Relaxed structures from a DFT study of the reaction B2H6(g) → BH3* + BH3(g) (dissociative adsorption) at the two atoms of one dimer (bare Ge and bare Ge) on otherwise H-covered Si(001)-2×1, with its top layer of Ge

They can include metastable forms and reference structures, such as a clean host or a free molecule. Learned potentials proposed many of the starting structures, and made any amorphous part.

A slab (BGe16H49Si96), relaxed in r2SCAN+rVV10 with the first 64 atoms held:
162
Lattice="15.3748 0 0 0 15.3748 0 0 0 27.5" pbc="T T F"
H 1.922 0.789 6
H 5.766 0.789 6
H 9.609 0.789 6
H 13.453 0.789 6
H 1.922 3.055 6
H 5.766 3.055 6
H 9.609 3.055 6
H 13.453 3.055 6
H 1.922 4.633 6
H 5.766 4.633 6
H 9.609 4.633 6
H 13.453 4.633 6
H 1.922 6.899 6
H 5.766 6.899 6
H 9.609 6.899 6
H 13.453 6.899 6
H 1.922 8.476 6
H 5.766 8.476 6
H 9.609 8.476 6
H 13.453 8.476 6
H 1.922 10.742 6
H 5.766 10.742 6
H 9.609 10.742 6
H 13.453 10.742 6
H 1.922 12.32 6
H 5.766 12.32 6
H 9.609 12.32 6
H 13.453 12.32 6
H 1.922 14.586 6
H 5.766 14.586 6
H 9.609 14.586 6
H 13.453 14.586 6
Si 1.922 1.922 6.968
Si 5.766 1.922 6.968
Si 9.609 1.922 6.968
Si 13.453 1.922 6.968
Si 1.922 5.766 6.968
Si 5.766 5.766 6.968
Si 9.609 5.766 6.968
Si 13.453 5.766 6.968
Si 1.922 9.609 6.968
Si 5.766 9.609 6.968
Si 9.609 9.609 6.968
Si 13.453 9.609 6.968
Si 1.922 13.453 6.968
Si 5.766 13.453 6.968
Si 9.609 13.453 6.968
Si 13.453 13.453 6.968
Si 0 1.922 8.327
Si 3.844 1.922 8.327
Si 7.687 1.922 8.327
Si 11.531 1.922 8.327
Si 0 5.766 8.327
Si 3.844 5.766 8.327
Si 7.687 5.766 8.327
Si 11.531 5.766 8.327
Si 0 9.609 8.327
Si 3.844 9.609 8.327
Si 7.687 9.609 8.327
Si 11.531 9.609 8.327
Si 0 13.453 8.327
Si 3.844 13.453 8.327
Si 7.687 13.453 8.327
Si 11.531 13.453 8.327
Si 3.872 0 9.684
Si 7.658 0 9.685
Si 11.559 0 9.685
Si 15.344 0 9.685
Si 3.874 3.844 9.685
Si 7.652 3.841 9.677
Si 11.565 3.842 9.678
Si 15.348 3.843 9.684
Si 3.877 7.687 9.687
Si 7.661 7.687 9.691
Si 11.554 7.687 9.689
Si 15.344 7.687 9.688
Si 3.874 11.53 9.685
Si 7.652 11.534 9.677
Si 11.565 11.533 9.678
Si 15.348 11.531 9.684
Si 9.607 3.831 10.943
Si 9.607 11.544 10.943
Si 1.921 0 10.967
Si 9.608 0 10.97
Si 1.923 3.844 10.968
Si 1.923 7.687 10.968
Si 9.61 7.687 10.986
Si 1.923 11.53 10.968
Si 5.765 0 11.117
Si 13.451 0 11.12
Si 5.766 3.847 11.12
Si 13.454 3.841 11.116
Si 5.769 7.687 11.126
Si 13.446 7.687 11.122
Si 5.766 11.528 11.12
Si 13.454 11.534 11.116
Si 1.922 1.922 12.286
Si 9.607 1.925 12.282
Si 9.596 5.736 12.275
Si 1.925 5.766 12.288
Si 1.925 9.609 12.288
Si 9.596 9.639 12.275
Si 9.607 13.45 12.282
Si 1.922 13.453 12.286
Si 5.764 1.922 12.515
Si 13.452 1.923 12.52
Si 5.776 5.764 12.528
Si 13.459 5.761 12.519
Si 5.776 9.611 12.528
Si 13.459 9.613 12.519
Si 5.764 13.453 12.515
Si 13.453 13.452 12.52
Si 11.427 5.691 13.748
Si 11.427 9.684 13.748
Si 0.099 1.922 13.762
Si 3.745 1.922 13.761
Si 7.783 1.924 13.758
Si 11.429 1.922 13.76
Si 0.102 5.765 13.766
Si 3.749 5.766 13.763
Si 7.799 5.768 13.778
Si 0.102 9.61 13.766
Si 3.75 9.609 13.763
Si 7.799 9.606 13.778
Si 0.099 13.453 13.762
Si 3.745 13.453 13.761
Si 7.783 13.451 13.758
Si 11.429 13.453 13.76
Ge 10.675 7.687 14.757
Ge 0.677 0 15.037
Ge 3.168 0 15.036
Ge 8.359 0 15.03
Ge 10.849 0 15.032
Ge 0.68 3.842 15.04
Ge 3.17 3.844 15.038
Ge 0.68 7.687 15.041
Ge 3.17 7.687 15.04
Ge 0.68 11.533 15.04
Ge 3.17 11.531 15.038
Ge 8.344 3.838 15.053
Ge 10.829 3.815 15.071
Ge 8.2 7.687 15.129
Ge 8.344 11.537 15.053
Ge 10.829 11.56 15.071
H 10.886 7.688 16.431
H 0.111 0 16.464
H 3.733 0 16.464
H 7.795 0 16.458
H 11.417 0 16.459
H 0.112 3.842 16.466
H 3.735 3.841 16.465
H 7.78 3.822 16.48
H 11.422 3.831 16.485
H 0.111 7.687 16.467
H 3.734 7.688 16.467
H 0.112 11.532 16.466
H 3.735 11.534 16.465
H 11.421 11.544 16.485
H 7.78 11.552 16.479
B 9.528 7.687 16.78
H 9.504 6.639 17.355
H 9.503 8.734 17.356

A slab (BGe16H49Si96), relaxed in r2SCAN+rVV10 with the first 64 atoms held:
162
Lattice="15.3748 0 0 0 15.3748 0 0 0 27.5" pbc="T T F"
H 1.922 0.789 6
H 5.766 0.789 6
H 9.609 0.789 6
H 13.453 0.789 6
H 1.922 3.055 6
H 5.766 3.055 6
H 9.609 3.055 6
H 13.453 3.055 6
H 1.922 4.633 6
H 5.766 4.633 6
H 9.609 4.633 6
H 13.453 4.633 6
H 1.922 6.899 6
H 5.766 6.899 6
H 9.609 6.899 6
H 13.453 6.899 6
H 1.922 8.476 6
H 5.766 8.476 6
H 9.609 8.476 6
H 13.453 8.476 6
H 1.922 10.742 6
H 5.766 10.742 6
H 9.609 10.742 6
H 13.453 10.742 6
H 1.922 12.32 6
H 5.766 12.32 6
H 9.609 12.32 6
H 13.453 12.32 6
H 1.922 14.586 6
H 5.766 14.586 6
H 9.609 14.586 6
H 13.453 14.586 6
Si 1.922 1.922 6.968
Si 5.766 1.922 6.968
Si 9.609 1.922 6.968
Si 13.453 1.922 6.968
Si 1.922 5.766 6.968
Si 5.766 5.766 6.968
Si 9.609 5.766 6.968
Si 13.453 5.766 6.968
Si 1.922 9.609 6.968
Si 5.766 9.609 6.968
Si 9.609 9.609 6.968
Si 13.453 9.609 6.968
Si 1.922 13.453 6.968
Si 5.766 13.453 6.968
Si 9.609 13.453 6.968
Si 13.453 13.453 6.968
Si 0 1.922 8.327
Si 3.844 1.922 8.327
Si 7.687 1.922 8.327
Si 11.531 1.922 8.327
Si 0 5.766 8.327
Si 3.844 5.766 8.327
Si 7.687 5.766 8.327
Si 11.531 5.766 8.327
Si 0 9.609 8.327
Si 3.844 9.609 8.327
Si 7.687 9.609 8.327
Si 11.531 9.609 8.327
Si 0 13.453 8.327
Si 3.844 13.453 8.327
Si 7.687 13.453 8.327
Si 11.531 13.453 8.327
Si 3.874 0 9.685
Si 7.66 0 9.685
Si 11.56 0 9.685
Si 15.346 0 9.684
Si 3.871 3.844 9.684
Si 7.654 3.842 9.678
Si 11.567 3.841 9.677
Si 15.344 3.844 9.685
Si 3.874 7.687 9.688
Si 7.665 7.687 9.689
Si 11.557 7.687 9.691
Si 15.342 7.687 9.687
Si 3.871 11.531 9.684
Si 7.654 11.533 9.678
Si 11.567 11.534 9.677
Si 15.344 11.53 9.685
Si 9.611 3.831 10.943
Si 9.611 11.544 10.943
Si 1.922 0 10.967
Si 9.61 0 10.97
Si 1.921 3.844 10.968
Si 1.92 7.687 10.968
Si 9.609 7.687 10.986
Si 1.921 11.53 10.968
Si 5.768 0 11.12
Si 13.454 0 11.117
Si 5.764 3.841 11.115
Si 13.452 3.847 11.12
Si 5.772 7.687 11.122
Si 13.45 7.687 11.126
Si 5.764 11.534 11.115
Si 13.452 11.528 11.12
Si 1.922 1.922 12.286
Si 9.612 1.925 12.282
Si 9.622 5.736 12.275
Si 1.919 5.766 12.288
Si 1.919 9.609 12.288
Si 9.622 9.639 12.275
Si 9.612 13.45 12.282
Si 1.922 13.453 12.286
Si 5.766 1.923 12.52
Si 13.454 1.922 12.515
Si 5.759 5.761 12.519
Si 13.442 5.764 12.528
Si 5.759 9.613 12.519
Si 13.442 9.611 12.528
Si 5.766 13.452 12.52
Si 13.454 13.453 12.515
Si 7.791 5.69 13.747
Si 7.791 9.684 13.747
Si 0.098 1.922 13.761
Si 3.745 1.922 13.762
Si 7.789 1.922 13.76
Si 11.435 1.924 13.758
Si 0.094 5.766 13.763
Si 3.741 5.765 13.766
Si 11.42 5.768 13.778
Si 0.094 9.609 13.763
Si 3.741 9.61 13.766
Si 11.42 9.606 13.778
Si 0.098 13.453 13.761
Si 3.745 13.453 13.762
Si 7.789 13.453 13.76
Si 11.435 13.451 13.758
Ge 8.544 7.687 14.756
Ge 0.676 0 15.036
Ge 3.167 0 15.037
Ge 8.369 0 15.033
Ge 10.859 0 15.03
Ge 0.674 3.844 15.038
Ge 3.164 3.842 15.04
Ge 0.673 7.687 15.04
Ge 3.164 7.687 15.041
Ge 0.674 11.531 15.038
Ge 3.164 11.533 15.04
Ge 8.389 3.815 15.071
Ge 10.875 3.838 15.053
Ge 11.018 7.687 15.129
Ge 10.875 11.537 15.053
Ge 8.389 11.56 15.071
H 8.33 7.687 16.431
H 0.111 0 16.464
H 3.733 0 16.464
H 7.802 0 16.459
H 11.423 0 16.458
H 0.109 3.84 16.465
H 3.732 3.842 16.466
H 7.797 3.831 16.485
H 11.438 3.823 16.479
H 0.11 7.687 16.467
H 3.732 7.688 16.467
H 0.109 11.534 16.465
H 3.732 11.533 16.466
H 7.797 11.543 16.485
H 11.438 11.552 16.479
B 9.686 7.688 16.778
H 9.711 6.641 17.354
H 9.71 8.736 17.353

A slab (BGe16H49Si96), relaxed in r2SCAN+rVV10 with the first 64 atoms held:
162
Lattice="15.3748 0 0 0 15.3748 0 0 0 27.5" pbc="T T F"
H 1.922 0.789 6
H 5.766 0.789 6
H 9.609 0.789 6
H 13.453 0.789 6
H 1.922 3.055 6
H 5.766 3.055 6
H 9.609 3.055 6
H 13.453 3.055 6
H 1.922 4.633 6
H 5.766 4.633 6
H 9.609 4.633 6
H 13.453 4.633 6
H 1.922 6.899 6
H 5.766 6.899 6
H 9.609 6.899 6
H 13.453 6.899 6
H 1.922 8.476 6
H 5.766 8.476 6
H 9.609 8.476 6
H 13.453 8.476 6
H 1.922 10.742 6
H 5.766 10.742 6
H 9.609 10.742 6
H 13.453 10.742 6
H 1.922 12.32 6
H 5.766 12.32 6
H 9.609 12.32 6
H 13.453 12.32 6
H 1.922 14.586 6
H 5.766 14.586 6
H 9.609 14.586 6
H 13.453 14.586 6
Si 1.922 1.922 6.968
Si 5.766 1.922 6.968
Si 9.609 1.922 6.968
Si 13.453 1.922 6.968
Si 1.922 5.766 6.968
Si 5.766 5.766 6.968
Si 9.609 5.766 6.968
Si 13.453 5.766 6.968
Si 1.922 9.609 6.968
Si 5.766 9.609 6.968
Si 9.609 9.609 6.968
Si 13.453 9.609 6.968
Si 1.922 13.453 6.968
Si 5.766 13.453 6.968
Si 9.609 13.453 6.968
Si 13.453 13.453 6.968
Si 0 1.922 8.327
Si 3.844 1.922 8.327
Si 7.687 1.922 8.327
Si 11.531 1.922 8.327
Si 0 5.766 8.327
Si 3.844 5.766 8.327
Si 7.687 5.766 8.327
Si 11.531 5.766 8.327
Si 0 9.609 8.327
Si 3.844 9.609 8.327
Si 7.687 9.609 8.327
Si 11.531 9.609 8.327
Si 0 13.453 8.327
Si 3.844 13.453 8.327
Si 7.687 13.453 8.327
Si 11.531 13.453 8.327
Si 3.872 0 9.684
Si 7.658 0 9.685
Si 11.559 0.001 9.685
Si 15.344 0 9.685
Si 3.875 3.845 9.684
Si 7.653 3.84 9.678
Si 11.564 3.842 9.678
Si 15.348 3.844 9.684
Si 3.876 7.687 9.688
Si 7.66 7.687 9.691
Si 11.554 7.688 9.688
Si 15.345 7.688 9.688
Si 3.875 11.53 9.685
Si 7.653 11.534 9.678
Si 11.564 11.534 9.678
Si 15.348 11.532 9.684
Si 9.608 3.83 10.943
Si 9.608 11.544 10.943
Si 1.921 0 10.967
Si 9.609 0 10.97
Si 1.924 3.845 10.968
Si 1.923 7.687 10.966
Si 9.609 7.687 10.984
Si 1.923 11.531 10.967
Si 5.765 0 11.117
Si 13.451 0 11.119
Si 5.768 3.846 11.12
Si 13.455 3.841 11.115
Si 5.768 7.686 11.127
Si 13.447 7.688 11.121
Si 5.767 11.528 11.12
Si 13.454 11.535 11.115
Si 1.922 1.922 12.285
Si 9.606 1.925 12.283
Si 9.595 5.737 12.272
Si 1.925 5.766 12.288
Si 1.923 9.608 12.286
Si 9.595 9.637 12.273
Si 9.608 13.449 12.282
Si 1.922 13.452 12.286
Si 5.765 1.922 12.515
Si 13.453 1.923 12.519
Si 5.777 5.763 12.529
Si 13.458 5.761 12.517
Si 5.775 9.611 12.528
Si 13.459 9.614 12.517
Si 5.763 13.452 12.514
Si 13.452 13.452 12.518
Si 11.428 5.69 13.746
Si 11.426 9.683 13.745
Si 0.098 1.921 13.76
Si 3.745 1.922 13.76
Si 7.783 1.922 13.759
Si 11.429 1.92 13.76
Si 0.102 5.766 13.764
Si 3.749 5.766 13.763
Si 7.799 5.769 13.778
Si 0.101 9.61 13.763
Si 3.749 9.608 13.761
Si 7.798 9.604 13.776
Si 7.783 13.45 13.758
Si 0.1 13.453 13.761
Si 3.745 13.452 13.759
Si 11.429 13.453 13.758
Ge 10.673 7.686 14.756
Ge 0.677 0 15.037
Ge 3.167 0 15.036
Ge 10.85 -0.001 15.032
Ge 0.678 3.842 15.039
Ge 3.168 3.844 15.038
Ge 0.678 7.688 15.04
Ge 3.169 7.688 15.04
Ge 0.68 11.533 15.038
Ge 3.169 11.53 15.035
Ge 8.344 11.536 15.05
Ge 8.359 15.372 15.031
Ge 8.345 3.837 15.052
Ge 10.83 3.813 15.068
Ge 8.196 7.687 15.131
Ge 10.829 11.558 15.066
H 10.885 7.691 16.43
H 0.111 0 16.464
H 3.732 0 16.463
H 11.419 0.001 16.457
H 0.111 3.843 16.466
H 3.736 3.842 16.464
H 7.784 3.821 16.48
H 11.423 3.83 16.483
H 0.111 7.688 16.467
H 3.734 7.687 16.467
H 0.114 11.532 16.465
H 3.735 11.535 16.463
H 11.421 11.538 16.48
H 7.781 11.55 16.478
H 7.794 15.371 16.458
B 9.527 7.684 16.781
H 9.502 6.634 17.352
H 9.501 8.729 17.362
